Relaxed structures from a DFT study of Tl on Si's site at the stacking fault (4,1) on (0001) in SiC (P63mc); 4H polytype

They can include metastable forms, forms that only their symmetry keeps from distorting, and reference structures, such as a clean host or a free molecule. Many lattices were held, and may come from another functional. Learned potentials proposed many of the starting structures, and made any amorphous part.

A periodic cell with the fault and a point defect at one site (108 C, 107 Si and 1 Tl atoms, charge -1), relaxed in r2SCAN:
216
Lattice="9.2277 -5.3276 0 0 10.6552 0 0 0 22.6585" pbc="T T T"
Si 7.685 -2.665 0
Si 9.226 0.005 0
Si 7.696 2.663 0
Si 6.155 5.333 0
Si 1.535 7.987 0
Si 4.618 7.987 0
C 3.076 -0.258 1.797
C 1.315 2.793 1.797
C 4.838 2.793 1.797
C 7.65 -2.656 1.893
C 0.009 0.005 1.888
C 6.144 0.005 1.888
C 9.201 0.031 1.894
C 7.731 2.672 1.894
C 3.076 5.318 1.888
C 6.18 5.359 1.894
C 1.525 7.952 1.894
C 4.627 7.953 1.894
Si 6.152 -3.552 2.519
Si 9.19 -3.534 2.504
Si 4.618 -0.929 2.504
Si 7.681 -0.883 2.512
Si 6.19 1.794 2.504
Si 7.7 4.445 2.512
Si 1.504 4.463 2.504
Si 4.649 4.464 2.504
Si 0.001 7.103 2.519
Si 3.076 7.093 2.511
Si 1.535 9.725 2.504
Tl 3.076 1.776 2.556
C 6.152 -3.552 4.413
C 1.539 -0.887 4.409
C 4.613 -0.887 4.409
C 7.689 -0.887 4.408
C 0.002 1.776 4.409
C 6.151 1.776 4.409
C 1.539 4.438 4.409
C 4.613 4.438 4.409
C 7.692 4.44 4.408
C 0 7.103 4.412
C 3.076 7.102 4.408
C 3.076 1.776 4.716
Si 7.692 -4.438 5.037
Si 3.076 -1.774 5.037
Si 6.15 -1.775 5.037
Si 7.689 0.89 5.037
Si 0.002 3.551 5.037
Si 6.15 3.551 5.037
Si 1.537 6.213 5.037
Si 4.615 6.213 5.037
Si 0.003 8.88 5.037
Si 1.527 0.881 5.092
Si 4.626 0.881 5.092
Si 3.076 3.565 5.092
C 3.076 -1.773 6.941
C 6.155 -1.778 6.937
C 7.693 0.887 6.937
C 0.003 3.55 6.941
C 6.149 3.55 6.941
C 9.225 3.549 6.937
C 1.538 6.219 6.937
C 4.615 6.219 6.937
C 7.687 6.214 6.937
C 1.513 0.873 6.982
C 4.64 0.873 6.982
C 3.076 3.581 6.982
Si 6.152 -3.552 7.556
Si 9.22 -3.554 7.572
Si 4.62 -0.895 7.573
Si 7.692 -0.889 7.556
Si 3.076 1.776 7.553
Si 6.161 1.774 7.573
Si 1.536 4.448 7.572
Si 4.617 4.448 7.572
Si 7.688 4.439 7.556
Si 0 7.103 7.556
Si 3.076 7.105 7.556
Si 1.532 9.761 7.572
C 6.152 -3.552 9.449
C 7.689 -0.887 9.449
C 7.691 4.44 9.449
C 0 7.103 9.449
C 3.076 7.101 9.449
C 9.222 -3.549 9.46
C 4.614 -0.895 9.46
C 3.076 1.776 9.452
C 6.158 1.779 9.46
C 1.533 4.443 9.46
C 4.62 4.443 9.46
C 1.538 9.761 9.46
Si 7.687 -2.662 10.076
Si 0.001 0 10.074
Si 3.076 -0.001 10.074
Si 6.152 0 10.074
Si 9.225 0.001 10.076
Si 1.538 2.664 10.074
Si 4.615 2.664 10.074
Si 7.693 2.666 10.076
Si 3.076 5.327 10.074
Si 6.155 5.329 10.076
Si 1.539 7.988 10.076
Si 4.614 7.988 10.076
C 7.688 -2.663 11.963
C 0 0 11.963
C 3.076 -0.001 11.963
C 6.152 0 11.963
C 9.226 0.001 11.963
C 1.538 2.664 11.963
C 4.614 2.663 11.963
C 7.692 2.665 11.963
C 3.076 5.327 11.963
C 6.154 5.328 11.963
C 1.538 7.989 11.963
C 4.614 7.989 11.963
Si 7.691 -4.439 12.586
Si 3.076 -1.777 12.585
Si 6.151 -1.776 12.586
Si 1.539 0.888 12.585
Si 4.614 0.888 12.585
Si 7.689 0.888 12.586
Si 0 3.552 12.585
Si 3.076 3.551 12.585
Si 6.153 3.551 12.585
Si 1.538 6.214 12.586
Si 4.615 6.214 12.586
Si 0.001 8.879 12.586
C 7.691 -4.44 14.47
C 3.076 -1.776 14.47
C 6.151 -1.776 14.47
C 1.538 0.888 14.471
C 4.614 0.887 14.471
C 7.689 0.888 14.47
C 0 3.551 14.47
C 3.076 3.551 14.471
C 6.152 3.551 14.47
C 1.538 6.214 14.47
C 4.614 6.214 14.47
C 0.001 8.879 14.47
Si 6.152 -3.553 15.099
Si 1.538 -0.888 15.102
Si 4.614 -0.888 15.102
Si 7.69 -0.889 15.1
Si 0 1.775 15.102
Si 3.076 1.775 15.102
Si 6.152 1.775 15.102
Si 1.538 4.439 15.102
Si 4.614 4.439 15.102
Si 7.69 4.439 15.1
Si 0 7.103 15.1
Si 3.076 7.103 15.1
C 6.152 -3.552 16.985
C 1.538 -0.888 16.99
C 4.615 -0.888 16.99
C 7.691 -0.889 16.986
C 0 1.775 16.99
C 3.076 1.775 16.99
C 6.152 1.775 16.99
C 1.539 4.44 16.99
C 4.614 4.439 16.99
C 7.689 4.439 16.986
C 0 7.103 16.985
C 3.076 7.104 16.986
Si 3.076 -1.777 17.621
Si 6.154 -1.777 17.618
Si 1.539 0.888 17.624
Si 4.613 0.888 17.624
Si 7.692 0.886 17.618
Si 0 3.551 17.621
Si 3.076 3.55 17.624
Si 6.152 3.551 17.621
Si 9.226 3.55 17.619
Si 1.539 6.218 17.618
Si 4.614 6.217 17.618
Si 7.688 6.213 17.618
C 3.076 -1.775 19.506
C 6.158 -1.778 19.502
C 1.538 0.888 19.51
C 4.614 0.888 19.51
C 7.695 0.884 19.502
C 9.223 3.55 19.502
C 0.001 3.551 19.506
C 3.076 3.552 19.51
C 6.151 3.551 19.506
C 1.539 6.221 19.502
C 4.613 6.221 19.502
C 7.686 6.212 19.502
Si 6.152 -3.552 20.135
Si 9.222 -3.556 20.131
Si 4.621 -0.892 20.131
Si 7.693 -0.89 20.139
Si 6.159 1.771 20.131
Si 1.539 4.447 20.131
Si 4.614 4.447 20.131
Si 7.687 4.438 20.139
Si 0 7.103 20.135
Si 3.076 7.106 20.139
Si 1.531 9.763 20.131
Si 3.076 1.776 20.153
C 6.152 -3.552 22.015
C 9.213 -3.558 22
C 4.628 -0.898 22
C 7.692 -0.889 22.022
C 3.076 1.776 22.041
C 6.168 1.77 22
C 7.689 4.439 22.022
C 1.536 4.456 22
C 4.617 4.456 22
C 0.001 7.103 22.015
C 3.076 7.105 22.022
C 1.525 9.757 22
Si 3.077 -0.04 22.635
Si 1.504 2.684 22.635
Si 4.649 2.684 22.635
Si 0.003 0.001 22.651
Si 6.151 0.001 22.651
Si 3.076 5.325 22.651

A periodic cell with the fault and a point defect at one site (108 C, 107 Si and 1 Tl atoms, charge -1), relaxed in r2SCAN:
216
Lattice="9.2277 -5.3276 0 0 10.6552 0 0 0 22.6585" pbc="T T T"
Tl 0 -0.001 0.006
C 4.618 -2.666 1.896
C 7.696 -2.662 1.895
C 3.075 -0.007 1.895
C 6.152 -0.001 1.899
C 1.533 2.665 1.895
C 4.611 2.661 1.896
C 7.686 2.667 1.895
C 0.001 5.331 1.896
C 3.077 5.327 1.899
C 6.154 5.321 1.895
C 1.543 7.995 1.895
C 0.001 -0.001 2.178
Si 6.159 -3.556 2.51
Si 4.614 -0.891 2.517
Si 7.693 -0.888 2.517
Si 3.07 1.771 2.51
Si 6.151 1.777 2.517
Si 1.537 4.44 2.517
Si 4.615 4.437 2.517
Si 0.001 7.11 2.51
Si 3.078 7.104 2.517
Si 1.547 -0.893 2.571
Si 0.001 1.785 2.571
Si 7.682 4.434 2.571
C 6.156 -3.554 4.409
C 4.617 -0.892 4.413
C 7.692 -0.884 4.413
C 3.073 1.773 4.409
C 6.148 1.775 4.413
C 1.537 4.443 4.413
C 4.612 4.435 4.413
C 0.001 7.106 4.409
C 3.081 7.102 4.413
C 1.561 -0.902 4.457
C 0 1.801 4.457
C 7.668 4.426 4.457
Si 6.156 -1.777 5.036
Si 4.612 0.884 5.036
Si 7.689 0.891 5.036
Si 3.073 3.55 5.036
Si 1.54 6.219 5.036
Si 4.617 6.212 5.036
Si 7.69 -4.44 5.051
Si 3.088 -1.783 5.058
Si 1.539 0.887 5.051
Si 6.141 3.544 5.058
Si 0 3.564 5.058
Si 0 8.878 5.051
C 7.689 -4.44 6.945
C 3.085 -1.781 6.95
C 6.155 -1.776 6.935
C 1.539 0.888 6.945
C 4.612 0.885 6.935
C 7.689 0.89 6.935
C 6.143 3.546 6.95
C 0 3.561 6.95
C 3.073 3.551 6.935
C 1.539 6.217 6.935
C 4.615 6.213 6.935
C 0 8.878 6.945
Si 6.152 -3.552 7.558
Si 1.541 -0.89 7.56
Si 4.618 -0.89 7.56
Si 7.689 -0.884 7.56
Si 0 1.779 7.559
Si 3.076 1.775 7.558
Si 6.149 1.773 7.56
Si 1.539 4.443 7.56
Si 4.61 4.438 7.56
Si 7.687 4.438 7.56
Si 0 7.103 7.558
Si 3.079 7.1 7.56
C 6.15 -3.551 9.446
C 1.538 -0.888 9.448
C 4.615 -0.887 9.448
C 7.688 -0.887 9.448
C -0.001 1.776 9.447
C 3.076 1.776 9.446
C 6.151 1.774 9.448
C 1.539 4.44 9.448
C 4.612 4.44 9.448
C 7.689 4.439 9.447
C 0 7.102 9.446
C 3.076 7.101 9.448
Si 4.613 -2.664 10.071
Si 7.689 -2.664 10.07
Si -0.001 0 10.071
Si 3.076 0 10.07
Si 6.151 0 10.073
Si 1.538 2.664 10.07
Si 4.614 2.664 10.071
Si 7.689 2.663 10.07
Si 0 5.327 10.07
Si 3.075 5.327 10.073
Si 6.151 5.328 10.07
Si 1.538 7.991 10.07
C 4.613 -2.663 11.956
C 7.689 -2.664 11.956
C -0.001 0 11.957
C 3.075 0 11.956
C 6.151 0 11.958
C 1.537 2.664 11.956
C 4.613 2.664 11.956
C 7.689 2.664 11.956
C -0.001 5.327 11.956
C 3.075 5.328 11.958
C 6.151 5.328 11.956
C 1.537 7.992 11.956
Si 7.689 -4.44 12.583
Si 3.075 -1.775 12.582
Si 6.151 -1.776 12.581
Si 1.537 0.888 12.583
Si 4.612 0.888 12.581
Si 7.69 0.889 12.582
Si -0.001 3.552 12.582
Si 3.075 3.551 12.581
Si 6.151 3.552 12.582
Si 1.537 6.216 12.581
Si 4.614 6.216 12.581
Si -0.001 8.88 12.583
C 7.689 -4.44 14.466
C 3.076 -1.776 14.465
C 6.152 -1.777 14.463
C 1.537 0.888 14.466
C 4.612 0.888 14.463
C 7.69 0.889 14.463
C -0.001 3.552 14.465
C 3.075 3.551 14.463
C 6.151 3.552 14.465
C 1.537 6.217 14.463
C 4.614 6.216 14.463
C -0.001 8.88 14.466
Si 6.152 -3.552 15.1
Si 1.537 -0.888 15.101
Si 4.616 -0.887 15.096
Si 7.688 -0.886 15.096
Si -0.001 1.776 15.101
Si 3.075 1.776 15.1
Si 6.151 1.774 15.096
Si 1.539 4.442 15.096
Si 4.611 4.441 15.096
Si 7.689 4.44 15.101
Si -0.001 7.104 15.1
Si 3.076 7.102 15.096
C 6.152 -3.552 16.986
C 1.54 -0.89 16.987
C 4.619 -0.888 16.978
C 7.686 -0.883 16.978
C 0 1.779 16.987
C 3.075 1.776 16.986
C 6.149 1.771 16.978
C 1.541 4.445 16.978
C 4.608 4.44 16.978
C 7.687 4.438 16.987
C 0 7.104 16.986
C 3.078 7.098 16.978
Si 7.69 -4.44 17.625
Si 3.088 -1.783 17.606
Si 6.155 -1.776 17.621
Si 1.537 0.888 17.625
Si 4.612 0.885 17.621
Si 7.688 0.891 17.621
Si 6.139 3.544 17.606
Si 0 3.566 17.606
Si 3.072 3.552 17.621
Si 1.539 6.219 17.621
Si 4.615 6.212 17.621
Si 0 8.88 17.625
C 7.692 -4.441 19.511
C 3.104 -1.793 19.473
C 6.161 -1.778 19.509
C 1.536 0.887 19.511
C 4.608 0.88 19.509
C 7.686 0.897 19.509
C 6.124 3.535 19.473
C 0 3.584 19.473
C 3.066 3.55 19.509
C 1.541 6.224 19.509
C 4.62 6.208 19.509
C 0 8.882 19.511
Si 6.159 -3.556 20.143
Si 1.574 -0.909 20.117
Si 4.622 -0.897 20.138
Si 7.693 -0.877 20.138
Si 0 1.817 20.117
Si 3.069 1.771 20.143
Si 6.14 1.772 20.138
Si 4.606 4.431 20.138
Si 7.654 4.419 20.117
Si 1.535 4.451 20.138
Si 0 7.112 20.143
Si 3.088 7.1 20.138
C 1.763 -1.018 21.932
C 0.001 2.034 21.932
C 7.466 4.31 21.932
C 6.164 -3.559 22.029
C 4.656 -0.902 22.025
C 7.681 -0.846 22.026
C 6.12 1.746 22.026
C 3.065 1.769 22.029
C 4.573 4.426 22.026
C 1.548 4.482 22.026
C 0 7.116 22.029
C 3.109 7.074 22.025
Si 7.693 -2.618 22.645
Si 3.115 -0.025 22.645
Si 7.649 2.642 22.645
Si 1.537 2.709 22.645
Si 6.113 5.303 22.645
Si 1.579 7.969 22.645
Si 4.628 -2.672 22.654
Si 6.152 -0.001 22.655
Si 4.6 2.655 22.654
Si 0.001 5.343 22.654
Si 3.076 5.327 22.655
